Relaxed structures: Pnma Ni2Si(001) on Fm-3m MgO(100)

4 cells of Ni2Si(001) on 8 of MgO(100), with [1-10] along [011]; the film is strained by +0.6% and −4.2% in the plane and +1.5% along its normal. The learned potential PET-MAD placed the film on the substrate, for up to three pairs of terminations. DFT then relaxed up to 6 Å on each side of the interface, with the rest of the substrate held and the rest of the film rigid, and the same atoms of each slab alone.

The interface (72 Mg, 64 Ni, 72 O and 32 Si atoms), relaxed in r2SCAN+rVV10:
240
Lattice="-5.9181 0 0 -2.9591 -11.8363 0 0 0 46.08" pbc="T T F"
O -7.4 -10.357 6.891
O -4.441 -10.357 6.891
Mg -5.921 -8.878 6.907
Mg -2.962 -8.878 6.907
O -7.4 -7.398 6.891
O -4.441 -7.398 6.891
Mg -5.921 -5.918 6.907
Mg -2.962 -5.918 6.907
O -4.441 -4.439 6.891
O -1.482 -4.439 6.891
Mg -5.921 -2.959 6.907
Mg -2.962 -2.959 6.907
O -4.441 -1.48 6.891
O -1.482 -1.48 6.891
Mg -2.962 0 6.907
Mg -0.003 0 6.907
Mg -7.4 -10.357 8.996
Mg -4.441 -10.357 8.996
O -5.921 -8.878 9.014
O -2.962 -8.878 9.014
Mg -7.4 -7.398 8.996
Mg -4.441 -7.398 8.996
O -5.921 -5.919 9.014
O -2.962 -5.919 9.014
Mg -4.441 -4.439 8.996
Mg -1.482 -4.439 8.996
O -5.921 -2.96 9.014
O -2.962 -2.96 9.014
Mg -4.441 -1.48 8.996
Mg -1.482 -1.48 8.996
O -2.962 -0.001 9.014
O -0.003 -0.001 9.014
O -7.399 -10.357 11.108
O -4.44 -10.357 11.108
Mg -5.92 -8.878 11.09
Mg -2.961 -8.878 11.09
O -7.399 -7.398 11.108
O -4.44 -7.398 11.108
Mg -5.92 -5.919 11.09
Mg -2.961 -5.919 11.09
O -4.44 -4.439 11.108
O -1.481 -4.439 11.108
Mg -5.92 -2.959 11.09
Mg -2.961 -2.959 11.09
O -4.44 -1.48 11.108
O -1.481 -1.48 11.108
Mg -2.961 0 11.09
Mg -0.002 0 11.09
Mg -7.398 -10.357 13.19
Mg -4.439 -10.357 13.19
O -5.918 -8.877 13.19
O -2.959 -8.877 13.19
Mg -7.398 -7.398 13.19
Mg -4.439 -7.398 13.19
O -5.918 -5.918 13.19
O -2.959 -5.918 13.19
Mg -4.439 -4.439 13.19
Mg -1.48 -4.439 13.19
O -5.918 -2.959 13.19
O -2.959 -2.959 13.19
Mg -4.439 -1.48 13.19
Mg -1.48 -1.48 13.19
O -2.959 0 13.19
O 0 0 13.19
O -7.398 -10.357 15.283
O -4.439 -10.357 15.283
Mg -5.918 -8.877 15.283
Mg -2.959 -8.877 15.283
O -7.398 -7.398 15.283
O -4.439 -7.398 15.283
Mg -5.918 -5.918 15.283
Mg -2.959 -5.918 15.283
O -4.439 -4.439 15.283
O -1.48 -4.439 15.283
Mg -5.918 -2.959 15.283
Mg -2.959 -2.959 15.283
O -4.439 -1.48 15.283
O -1.48 -1.48 15.283
Mg -2.959 0 15.283
Mg 0 0 15.283
Mg -7.398 -10.357 17.375
Mg -4.439 -10.357 17.375
O -5.918 -8.877 17.375
O -2.959 -8.877 17.375
Mg -7.398 -7.398 17.375
Mg -4.439 -7.398 17.375
O -5.918 -5.918 17.375
O -2.959 -5.918 17.375
Mg -4.439 -4.439 17.375
Mg -1.48 -4.439 17.375
O -5.918 -2.959 17.375
O -2.959 -2.959 17.375
Mg -4.439 -1.48 17.375
Mg -1.48 -1.48 17.375
O -2.959 0 17.375
O 0 0 17.375
O -7.401 -10.372 19.461
O -4.443 -10.369 19.466
Mg -5.927 -8.878 19.472
Mg -2.957 -8.878 19.474
O -7.399 -7.382 19.463
O -4.441 -7.384 19.47
Mg -5.914 -5.92 19.477
Mg -2.965 -5.921 19.476
O -4.439 -4.427 19.488
O -1.48 -4.423 19.468
Mg -5.917 -2.958 19.47
Mg -2.961 -2.958 19.471
O -4.44 -1.496 19.473
O -1.482 -1.494 19.486
Mg -2.958 0.001 19.477
Mg -0.008 0 19.477
O -5.93 -8.88 21.523
O -2.962 -8.878 21.524
Mg -1.479 -4.44 21.494
Mg -4.44 -1.475 21.518
Mg -7.406 -10.354 21.573
Mg -4.448 -10.343 21.556
Mg -7.401 -7.399 21.579
Mg -4.444 -7.414 21.562
O -5.942 -5.876 21.593
O -2.934 -5.878 21.592
Mg -4.434 -4.445 21.626
Mg -1.49 -1.478 21.624
O -5.908 -0.04 21.578
O -2.986 -0.038 21.586
O -5.92 -2.961 21.651
O -2.957 -2.962 21.653
O -7.419 -10.372 23.595
O -4.445 -10.337 23.577
O -7.4 -7.38 23.607
O -4.453 -7.444 23.57
Mg -3.021 -11.748 23.707
Mg -5.953 -8.879 23.678
Mg -2.958 -8.885 23.697
Mg -3.023 -5.999 23.741
O -4.418 -4.425 23.653
O -1.491 -1.498 23.661
Mg -5.875 -11.759 23.751
Mg -5.86 -6.021 23.772
Mg -5.901 -2.95 23.776
Mg -2.959 -2.955 23.853
O -4.484 -1.412 24.089
O -1.434 -4.437 24.234
Si -4.629 -1.312 25.91
Si -1.155 -4.371 26.002
Si -5.407 -10.101 26.243
Si -3.283 -7.182 26.303
Ni -3.537 -11.664 26.51
Ni -7.28 -8.649 26.506
Ni -5.131 -5.692 26.548
Ni -2.911 -2.745 26.614
Ni -5.364 -3.18 26.995
Ni -3.007 -0.266 27.144
Ni -3.676 -9.168 27.325
Ni -7.423 -6.199 27.29
Si -7.833 -10.577 27.602
Si -5.641 -7.605 27.644
Si -3.573 -4.566 27.7
Si -1.26 -1.658 27.671
Ni -1.476 -3.873 28.312
Ni -5.132 -0.936 28.298
Ni -5.89 -9.754 28.435
Ni -3.681 -6.747 28.467
Ni -4.046 -11.248 28.932
Ni -7.75 -8.255 28.953
Ni -5.54 -5.289 28.987
Ni -3.298 -2.343 29.009
Si -5.373 -3.083 29.495
Si -3.874 -9.026 29.637
Si -1.662 -6.047 29.623
Si -3.148 -0.139 29.559
Ni -7.846 -10.557 29.976
Ni -5.619 -7.595 30.007
Ni -3.394 -4.621 30.019
Ni -1.162 -1.671 30.001
Ni -6.923 -4.186 30.828
Ni -4.717 -1.257 30.829
Ni -5.463 -10.151 30.854
Ni -3.24 -7.171 30.866
Si -7.191 -8.717 31.245
Si -3.486 -11.673 31.252
Si -4.973 -5.749 31.254
Si -2.742 -2.793 31.271
Ni -3.317 -9.464 31.913
Ni -7.016 -6.505 31.913
Ni -4.797 -3.546 31.913
Ni -2.577 -0.587 31.913
Ni -7.387 -10.943 32.498
Ni -5.167 -7.984 32.498
Ni -2.948 -5.025 32.498
Ni -0.729 -2.066 32.498
Si -5.354 -10.186 33.161
Si -3.135 -7.227 33.161
Si -6.834 -4.268 33.161
Si -4.615 -1.309 33.161
Ni -3.608 -11.598 33.572
Ni -7.307 -8.639 33.572
Ni -5.087 -5.679 33.572
Ni -2.868 -2.72 33.572
Ni -3.736 -9.099 34.383
Ni -7.434 -6.14 34.383
Ni -5.215 -3.181 34.383
Ni -2.996 -0.222 34.383
Si -7.894 -10.527 34.771
Si -5.675 -7.568 34.771
Si -3.456 -4.609 34.771
Si -1.237 -1.65 34.771
Ni -5.859 -9.771 35.471
Ni -3.64 -6.812 35.471
Ni -1.421 -3.853 35.471
Ni -5.12 -0.893 35.471
Ni -4.016 -11.252 36.028
Ni -7.714 -8.293 36.028
Ni -5.495 -5.334 36.028
Ni -3.276 -2.375 36.028
Si -3.824 -9.053 36.705
Si -1.605 -6.094 36.705
Si -5.304 -3.135 36.705
Si -3.084 -0.176 36.705
Ni -7.784 -10.592 37.037
Ni -5.565 -7.633 37.037
Ni -3.346 -4.674 37.037
Ni -1.127 -1.715 37.037
Ni -5.417 -10.156 37.951
Ni -3.197 -7.197 37.951
Ni -6.896 -4.238 37.951
Ni -4.677 -1.279 37.951
Si -3.434 -11.717 38.517
Si -7.133 -8.758 38.517
Si -4.914 -5.799 38.517
Si -2.695 -2.84 38.517
Ni -3.285 -9.489 38.881
Ni -6.984 -6.53 38.881
Ni -4.765 -3.571 38.881
Ni -2.545 -0.612 38.881
Ni -7.316 -10.99 39.315
Ni -5.097 -8.031 39.315
Ni -2.878 -5.072 39.315
Ni -0.658 -2.113 39.315

The strained slab of Pnma Ni2Si(001) alone (64 Ni and 32 Si atoms), relaxed in r2SCAN+rVV10:
96
Lattice="-5.9181 0 0 -2.9591 -11.8363 0 0 0 26.88" pbc="T T F"
Si -5.498 -10.158 6.825
Si -3.279 -7.199 6.825
Si -1.06 -4.24 6.825
Si -4.758 -1.281 6.825
Ni -3.637 -11.62 7.17
Ni -7.335 -8.661 7.17
Ni -5.116 -5.702 7.17
Ni -2.897 -2.743 7.171
Ni -3.759 -9.158 7.938
Ni -7.458 -6.198 7.938
Ni -5.238 -3.239 7.938
Ni -3.019 -0.28 7.938
Si -7.907 -10.564 8.281
Si -5.687 -7.605 8.281
Si -3.468 -4.646 8.281
Si -1.248 -1.687 8.28
Ni -5.924 -9.763 9.062
Ni -3.705 -6.804 9.062
Ni -1.485 -3.845 9.062
Ni -5.184 -0.886 9.062
Ni -4.077 -11.234 9.615
Ni -7.776 -8.275 9.615
Ni -5.557 -5.316 9.615
Ni -3.338 -2.357 9.615
Si -3.903 -9.027 10.268
Si -1.684 -6.068 10.268
Si -5.383 -3.109 10.268
Si -3.163 -0.15 10.268
Ni -7.864 -10.56 10.656
Ni -5.645 -7.601 10.656
Ni -3.426 -4.642 10.656
Ni -1.206 -1.683 10.656
Ni -5.493 -10.134 11.512
Ni -3.274 -7.175 11.512
Ni -1.054 -4.215 11.512
Ni -4.753 -1.256 11.512
Si -3.526 -11.674 11.909
Si -7.225 -8.715 11.909
Si -5.006 -5.756 11.909
Si -2.786 -2.797 11.909
Ni -3.351 -9.468 12.577
Ni -7.05 -6.509 12.577
Ni -4.831 -3.55 12.577
Ni -2.611 -0.591 12.577
Ni -7.421 -10.948 13.163
Ni -5.201 -7.989 13.163
Ni -2.982 -5.029 13.163
Ni -0.763 -2.07 13.163
Si -5.388 -10.19 13.825
Si -3.169 -7.231 13.825
Si -6.868 -4.272 13.825
Si -4.649 -1.313 13.825
Ni -3.642 -11.602 14.237
Ni -7.341 -8.643 14.237
Ni -5.122 -5.684 14.237
Ni -2.902 -2.725 14.237
Ni -3.769 -9.104 15.048
Ni -1.55 -6.144 15.048
Ni -5.249 -3.185 15.048
Ni -3.03 -0.226 15.048
Si -7.928 -10.531 15.436
Si -5.709 -7.572 15.436
Si -3.49 -4.613 15.436
Si -1.271 -1.654 15.436
Ni -5.894 -9.775 16.135
Ni -3.674 -6.816 16.135
Ni -1.455 -3.857 16.135
Ni -5.154 -0.898 16.135
Ni -4.05 -11.256 16.692
Ni -7.748 -8.297 16.692
Ni -5.529 -5.338 16.692
Ni -3.31 -2.379 16.692
Si -3.858 -9.057 17.369
Si -1.639 -6.098 17.369
Si -5.338 -3.139 17.369
Si -3.119 -0.18 17.369
Ni -7.818 -10.596 17.701
Ni -5.599 -7.637 17.701
Ni -3.38 -4.678 17.701
Ni -1.161 -1.719 17.701
Ni -5.451 -10.16 18.615
Ni -3.231 -7.201 18.615
Ni -6.93 -4.242 18.615
Ni -4.711 -1.283 18.615
Si -3.468 -11.722 19.181
Si -7.167 -8.763 19.181
Si -4.948 -5.804 19.181
Si -2.729 -2.845 19.181
Ni -3.319 -9.493 19.546
Ni -7.018 -6.534 19.546
Ni -4.799 -3.575 19.546
Ni -2.579 -0.616 19.546
Ni -7.35 -10.994 19.98
Ni -5.131 -8.035 19.98
Ni -2.912 -5.076 19.98
Ni -0.693 -2.117 19.98
